Relaxed structures from a DFT study of Mo on Hf's site in HfO2 (P21/c)

They can include metastable forms and reference structures, such as a clean host or a free molecule. Learned potentials proposed many of the starting structures, and made any amorphous part.

A periodic cell (Hf47MoO96, charge +1, net moment 1 μB), relaxed in r2SCAN:
144
Lattice="-4.2421 10.3633 -5.2226 4.2421 10.3633 5.2226 11.0983 -5.1817 -5.2226" pbc="T T T"
Hf 7.75 7.554 -8.925
O 6.176 6.439 -7.952
O 6.592 3.922 -7.74
O 6.666 9.11 -7.727
O 8.466 1.738 -7.021
O 3.374 6.907 -7.019
O 8.479 6.915 -7.017
Hf 5.093 7.986 -6.751
Hf 5.098 2.807 -6.737
Hf -0.016 7.989 -6.742
Hf 7.311 0.22 -6.309
Hf 2.201 5.392 -6.309
Hf 7.304 5.403 -6.311
Hf 2.196 10.584 -6.311
Hf 7.297 10.57 -6.337
O 9.03 -0.863 -6.04
O 3.921 4.304 -6.038
O 9.021 4.319 -6.034
O -1.193 9.495 -6.03
O 3.937 9.515 -6.038
O 9.019 9.519 -6.002
O 10.841 -3.862 -5.334
O 5.728 1.345 -5.344
O 10.847 1.334 -5.33
O 0.625 6.515 -5.332
O 5.737 6.52 -5.337
O 10.854 6.52 -5.336
O 0.628 11.698 -5.333
O 5.777 11.72 -5.294
O 10.838 11.694 -5.331
O 6.234 3.848 -5.112
O 1.121 9.03 -5.109
O 6.237 9.038 -5.112
O 6.3 14.157 -5.051
O 8.04 0.86 -4.41
O 2.938 6.042 -4.415
O 8.048 6.057 -4.415
O -2.175 11.234 -4.416
O 2.944 11.232 -4.412
O 7.991 11.283 -4.377
Hf 9.765 15.344 -4.154
Hf 9.766 -0.22 -4.141
Hf 4.661 4.967 -4.129
Hf 9.769 4.968 -4.134
Hf -0.454 10.148 -4.133
Hf 4.65 10.14 -4.143
Hf 9.801 10.135 -4.118
Hf 6.88 2.38 -3.693
Hf 11.988 2.374 -3.696
Hf 11.996 7.547 -3.702
Hf 1.758 7.551 -3.7
Hf 6.874 7.558 -3.7
Hf 1.76 12.737 -3.695
Mo 6.909 12.687 -3.692
Hf 11.99 12.737 -3.705
O 8.596 -1.73 -3.425
O 3.488 3.46 -3.419
O 8.602 3.457 -3.416
O -1.642 8.646 -3.417
O 3.485 8.631 -3.429
O 8.582 8.671 -3.412
O -1.637 13.831 -3.407
O 3.481 13.822 -3.413
O 8.467 13.818 -3.448
O 5.375 11.662 -2.773
O 5.312 1.255 -2.723
O 10.408 1.251 -2.713
O 0.181 6.439 -2.72
O 5.311 6.44 -2.723
O 10.413 6.445 -2.725
O 0.187 11.625 -2.719
O 10.393 11.627 -2.731
O 5.308 16.785 -2.716
O 5.8 -1.26 -2.497
O 0.684 3.927 -2.5
O 5.805 3.928 -2.492
O 10.906 3.928 -2.482
O 0.677 9.106 -2.497
O 5.779 9.125 -2.501
O 10.909 9.114 -2.504
O 0.68 14.287 -2.49
O 5.82 14.26 -2.504
O 7.59 12.103 -1.877
O 2.508 1.717 -1.811
O 7.625 1.73 -1.793
O 12.724 1.72 -1.79
O 2.501 6.901 -1.803
O 7.617 6.915 -1.798
O 12.729 6.903 -1.803
O 2.52 12.072 -1.808
O 2.503 17.271 -1.798
Hf -0.887 2.807 -1.528
Hf 4.225 2.81 -1.521
Hf 9.345 2.806 -1.516
Hf -0.895 7.991 -1.52
Hf 4.219 7.981 -1.524
Hf 9.34 7.984 -1.52
Hf -0.899 13.177 -1.517
Hf 4.225 13.183 -1.525
Hf 1.331 0.213 -1.093
Hf 1.324 5.398 -1.085
Hf 6.456 5.397 -1.077
Hf 11.563 5.4 -1.086
Hf 1.327 10.579 -1.09
Hf 6.436 10.56 -1.083
Hf 1.327 15.765 -1.091
O 3.045 4.311 -0.803
O 8.207 4.323 -0.801
O 13.281 4.317 -0.81
O 3.048 9.489 -0.81
O 8.168 9.513 -0.819
O 3.048 14.678 -0.81
O 4.88 6.514 -0.112
O 9.989 6.499 -0.109
O 4.871 11.69 -0.137
O 0.241 3.838 0.109
O 5.366 3.848 0.116
O 0.238 9.029 0.118
O 5.371 9.03 0.108
O 10.467 9.025 0.111
O 0.238 14.214 0.122
O 5.358 14.211 0.111
O 0.244 19.388 0.113
O 2.064 6.049 0.813
O 7.196 6.038 0.819
O 12.299 6.055 0.81
O 2.068 11.225 0.809
O 7.198 11.254 0.779
O 2.057 16.408 0.813
Hf 8.924 4.941 1.105
Hf 3.789 4.965 1.089
Hf 3.789 10.142 1.085
Hf 8.905 10.148 1.09
Hf 3.788 15.33 1.092
Hf 6.015 7.548 1.522
Hf 11.113 7.556 1.528
Hf 6.008 12.741 1.52
O 2.609 8.637 1.802
O 7.73 8.644 1.798
O 2.613 13.818 1.8
O 4.434 6.438 2.499
O 4.436 11.621 2.49
O 4.926 9.106 2.719
Hf 3.355 7.986 3.694

A periodic cell (Hf47MoO96, net moment 2 μB), relaxed in r2SCAN:
144
Lattice="-4.2421 10.3633 -5.2226 4.2421 10.3633 5.2226 11.0983 -5.1817 -5.2226" pbc="T T T"
Hf 7.746 7.555 -8.919
O 6.172 6.439 -7.944
O 6.668 3.925 -7.722
O 6.665 9.107 -7.719
O 8.484 1.725 -7.022
O 3.367 6.911 -7.016
O 8.485 6.91 -7.018
Hf 5.095 2.809 -6.745
Hf -0.014 7.995 -6.745
Hf 5.091 7.993 -6.742
Hf 7.308 0.215 -6.308
Hf 2.192 5.398 -6.312
Hf 7.31 5.4 -6.31
Hf 2.204 10.599 -6.291
Hf 7.311 10.579 -6.311
O 9.032 -0.867 -6.033
O 3.916 4.318 -6.038
O 9.036 4.32 -6.039
O -1.179 9.516 -6.038
O 3.916 9.508 -6.031
O 9.037 9.503 -6.035
O 10.852 -3.846 -5.336
O 5.735 1.335 -5.327
O 10.855 1.334 -5.335
O 0.624 6.518 -5.337
O 5.737 6.518 -5.335
O 10.851 6.514 -5.336
O 0.638 11.728 -5.278
O 5.743 11.7 -5.337
O 10.854 11.698 -5.335
O 6.23 3.847 -5.112
O 1.118 9.032 -5.106
O 6.227 9.031 -5.109
O 8.048 0.863 -4.411
O 2.931 6.041 -4.411
O 8.046 6.044 -4.408
O -2.181 11.222 -4.403
O 2.932 11.241 -4.41
O 8.052 11.228 -4.409
Hf 9.771 -0.219 -4.133
Hf 4.658 4.965 -4.136
Hf 9.772 4.965 -4.135
Hf 9.774 10.146 -4.136
Hf -0.449 10.151 -4.128
Hf 4.644 10.158 -4.131
Hf 9.773 15.329 -4.135
Hf 6.876 2.374 -3.697
Hf 11.995 2.369 -3.701
Hf 1.762 7.554 -3.7
Hf 6.872 7.559 -3.7
Hf 11.989 7.556 -3.701
Mo 1.742 12.732 -3.668
Hf 6.877 12.735 -3.704
Hf 11.99 12.736 -3.701
O 8.596 -1.726 -3.42
O 3.488 3.456 -3.419
O 8.6 3.452 -3.43
O -1.625 8.632 -3.428
O 3.487 8.631 -3.425
O 8.599 8.636 -3.424
O -1.633 13.821 -3.419
O 3.438 13.802 -3.447
O 8.595 13.822 -3.421
O 5.297 1.258 -2.702
O 10.419 1.255 -2.726
O 0.19 6.435 -2.724
O 5.301 6.437 -2.724
O 10.417 6.438 -2.724
O 0.181 11.628 -2.717
O 5.304 11.622 -2.726
O 10.414 11.619 -2.721
O 5.301 16.797 -2.725
O 5.797 -1.251 -2.494
O 0.685 3.926 -2.497
O 5.799 3.928 -2.502
O 10.91 3.926 -2.5
O 0.68 9.108 -2.5
O 5.794 9.111 -2.496
O 10.911 9.107 -2.5
O 0.699 14.276 -2.513
O 5.764 14.284 -2.506
O 2.492 12.073 -1.867
O 2.505 1.734 -1.789
O 7.62 1.729 -1.806
O 12.728 1.729 -1.799
O 2.499 6.911 -1.798
O 7.61 6.915 -1.797
O 12.732 6.9 -1.807
O 7.61 12.094 -1.797
O 2.502 17.275 -1.795
Hf -0.889 2.808 -1.524
Hf 4.235 2.813 -1.512
Hf 9.34 2.807 -1.525
Hf -0.892 7.986 -1.524
Hf 4.225 7.987 -1.523
Hf 9.334 7.989 -1.522
Hf -0.887 13.171 -1.528
Hf 4.219 13.164 -1.539
Hf 1.33 0.22 -1.087
Hf 1.331 5.399 -1.083
Hf 6.441 5.395 -1.088
Hf 11.551 5.398 -1.086
Hf 1.32 10.573 -1.095
Hf 6.441 10.581 -1.088
Hf 1.33 15.76 -1.091
O 3.06 4.321 -0.811
O 8.173 4.328 -0.822
O 13.275 4.316 -0.809
O 3.05 9.502 -0.817
O 8.165 9.504 -0.81
O 3.046 14.666 -0.817
O 4.869 6.514 -0.112
O 9.976 6.514 -0.11
O 4.862 11.702 -0.122
O 0.247 3.846 0.113
O 5.383 3.838 0.111
O 10.474 3.846 0.114
O 0.25 9.029 0.11
O 5.358 9.029 0.114
O 10.472 9.027 0.114
O 0.249 14.209 0.107
O 5.36 14.209 0.109
O 0.249 19.392 0.112
O 2.074 6.043 0.814
O 7.177 6.049 0.813
O 12.292 6.049 0.812
O 2.078 11.248 0.785
O 7.173 11.225 0.818
O 2.067 16.405 0.808
Hf 3.805 4.946 1.089
Hf 8.886 4.959 1.082
Hf 3.79 10.149 1.084
Hf 8.902 10.147 1.095
Hf 3.79 15.325 1.087
Hf 6.003 7.556 1.525
Hf 11.113 7.556 1.527
Hf 6.009 12.741 1.526
O 2.614 8.644 1.799
O 7.728 8.635 1.799
O 2.613 13.821 1.801
O 4.434 6.429 2.501
O 4.437 11.62 2.497
O 4.927 9.107 2.726
Hf 3.353 7.99 3.7

A periodic cell (Hf47MoO96, charge -1, net moment 3 μB), relaxed in r2SCAN:
144
Lattice="-4.2421 10.3633 -5.2226 4.2421 10.3633 5.2226 11.0983 -5.1817 -5.2226" pbc="T T T"
Hf 7.726 7.515 -8.9
O 6.046 6.561 -8.082
O 6.648 3.954 -7.753
O 6.665 9.131 -7.721
O 8.483 1.74 -7.018
O 3.353 6.92 -7.015
O 8.454 6.896 -7.018
Hf 5.114 2.843 -6.758
Hf 5.123 7.955 -6.755
Hf -0.023 7.987 -6.748
Hf 7.311 0.227 -6.312
Hf 2.196 5.403 -6.31
Hf 2.207 10.569 -6.305
Hf 7.306 10.584 -6.311
Mo 7.382 5.313 -6.134
O 9.035 -0.861 -6.038
O 3.912 4.321 -6.03
O 9.129 4.303 -6.026
O -1.184 9.501 -6.041
O 3.925 9.495 -6.031
O 9.034 9.512 -6.031
O 10.867 -3.862 -5.375
O 5.735 1.331 -5.338
O 10.861 1.329 -5.332
O 0.619 6.518 -5.336
O 5.69 6.523 -5.309
O 10.86 6.512 -5.327
O 0.629 11.698 -5.334
O 5.736 11.701 -5.336
O 10.847 11.708 -5.33
O 6.225 3.811 -5.092
O 1.121 9.024 -5.109
O 6.243 9.034 -5.114
O 8.055 0.875 -4.416
O 2.921 6.032 -4.399
O 8.094 6.08 -4.352
O -2.173 11.22 -4.422
O 2.932 11.219 -4.4
O 8.048 11.234 -4.407
Hf 9.773 -0.225 -4.128
Hf 4.668 4.977 -4.143
Hf 9.801 4.953 -4.126
Hf -0.457 10.144 -4.133
Hf 4.659 10.141 -4.142
Hf 9.773 10.152 -4.131
Hf 9.78 15.356 -4.123
Hf 6.876 2.363 -3.695
Hf 11.999 2.367 -3.697
Hf 1.764 7.553 -3.698
Hf 6.867 7.561 -3.709
Hf 11.989 7.56 -3.7
Hf 1.755 12.736 -3.693
Hf 6.88 12.743 -3.697
Hf 11.98 12.767 -3.692
O 8.557 -1.683 -3.415
O 3.489 3.455 -3.423
O 8.596 3.46 -3.42
O -1.611 8.622 -3.433
O 3.49 8.626 -3.424
O 8.594 8.651 -3.417
O -1.639 13.812 -3.414
O 3.484 13.814 -3.428
O 8.581 13.839 -3.425
O 5.305 1.255 -2.723
O 10.414 1.267 -2.725
O 0.198 6.425 -2.727
O 5.3 6.44 -2.712
O 10.426 6.443 -2.717
O 0.189 11.611 -2.721
O 5.302 11.623 -2.727
O 10.416 11.628 -2.723
O 5.292 16.802 -2.725
O 5.783 -1.252 -2.497
O 0.687 3.922 -2.497
O 5.797 3.931 -2.493
O 10.914 3.928 -2.498
O 0.698 9.103 -2.501
O 5.795 9.113 -2.502
O 10.911 9.114 -2.497
O 0.675 14.28 -2.494
O 5.79 14.295 -2.499
O 2.507 1.728 -1.806
O 7.615 1.727 -1.789
O 12.727 1.735 -1.792
O 2.497 6.911 -1.787
O 7.602 6.925 -1.787
O 12.73 6.915 -1.797
O 2.499 12.093 -1.795
O 7.619 12.1 -1.8
O 2.491 17.273 -1.795
Hf -0.884 2.809 -1.521
Hf 4.228 2.808 -1.526
Hf 9.337 2.811 -1.523
Hf -0.87 7.976 -1.525
Hf 4.226 7.989 -1.521
Hf 9.332 7.994 -1.525
Hf -0.942 13.144 -1.523
Hf 4.221 13.173 -1.526
Hf 1.332 0.218 -1.1
Hf 1.329 5.388 -1.081
Hf 6.437 5.404 -1.086
Hf 11.554 5.407 -1.083
Hf 1.324 10.578 -1.087
Hf 6.445 10.591 -1.097
Hf 1.311 15.757 -1.082
O 3.051 4.312 -0.806
O 8.161 4.324 -0.815
O 13.274 4.326 -0.817
O 3.059 9.51 -0.82
O 8.162 9.506 -0.814
O 3.045 14.686 -0.818
O 4.862 6.516 -0.105
O 9.963 6.52 -0.115
O 4.872 11.701 -0.121
O 0.24 3.835 0.116
O 5.36 3.845 0.117
O 10.468 3.848 0.109
O 0.297 9.02 0.124
O 5.364 9.027 0.109
O 10.469 9.031 0.11
O 0.239 14.21 0.119
O 5.352 14.211 0.111
O 0.253 19.397 0.098
O 2.065 6.033 0.822
O 7.171 6.038 0.82
O 12.265 6.047 0.807
O 2.07 11.229 0.815
O 7.176 11.226 0.811
O 2.054 16.407 0.818
Hf 3.785 4.948 1.103
Hf 8.9 4.968 1.087
Hf 3.793 10.148 1.082
Hf 8.9 10.149 1.085
Hf 3.779 15.332 1.085
Hf 5.998 7.552 1.525
Hf 11.115 7.563 1.528
Hf 6.009 12.744 1.518
O 2.626 8.631 1.795
O 7.724 8.632 1.792
O 2.618 13.816 1.796
O 4.426 6.432 2.505
O 4.439 11.621 2.482
O 4.929 9.107 2.717
Hf 3.352 8 3.706
